Relaxed crystal structures

LaMnSi (P4/nmm), no spin, relaxed in r2SCAN:
{"group": "P4/nmm", "origin": 2, "cell": {"a": 4.232, "c": 6.763}, "sites": [["La", "2c", 0.25, 0.25, 0.3075], ["Mn", "2a", 0.75, 0.25, 0], ["Si", "2c", 0.25, 0.25, 0.845]]}

LaMnSi (P4/nmm), relaxed in PBEsol:
{"group": "P4/nmm", "origin": 2, "cell": {"a": 3.984, "c": 7.45}, "sites": [["La", "2c", 0.25, 0.25, 0.3242], ["Mn", "2a", 0.75, 0.25, 0], ["Si", "2c", 0.25, 0.25, 0.8243]]}

LaFeSi (P4/nmm), relaxed in PBEsol:
{"group": "P4/nmm", "origin": 2, "cell": {"a": 4.042, "c": 7.046}, "sites": [["La", "2c", 0.25, 0.25, 0.312], ["Fe", "2a", 0.75, 0.25, 0], ["Si", "2c", 0.25, 0.25, 0.8432]]}

Pt2ThO6 (P-31m), no spin, relaxed in r2SCAN:
{"group": "P-31m", "cell": {"a": 5.273, "c": 4.929}, "sites": [["Th", "1a", 0, 0, 0], ["Pt", "2d", "1/3", "2/3", 0.5], ["O", "6k", 0.3537, 0, 0.2829]]}

La6OsO12 (R-3), relaxed in r2SCAN:
{"group": "R-3", "cell": {"a": 10.306, "c": 9.927}, "sites": [["La", "18f", 0.0478, 0.2557, 0.649], ["Os", "3a", 0, 0, 0], ["O", "18f", 0.0374, 0.2279, 0.4048], ["O", "18f", 0.0411, 0.1761, 0.8944]]}

LaMn4Si2 (P42/mnm), relaxed in r2SCAN:
{"group": "P4_2/mnm", "cell": {"a": 7.861, "c": 3.941}, "sites": [["La", "2b", 0, 0, 0.5], ["Mn", "8i", 0.0859, 0.3456, 0], ["Si", "4g", 0.2154, 0.7846, 0]]}

LaMn4Si2 (P42/mnm), no spin, relaxed in r2SCAN:
{"group": "P4_2/mnm", "cell": {"a": 7.238, "c": 3.838}, "sites": [["La", "2b", 0, 0, 0.5], ["Mn", "8i", 0.0773, 0.3639, 0], ["Si", "4g", 0.2185, 0.7815, 0]]}
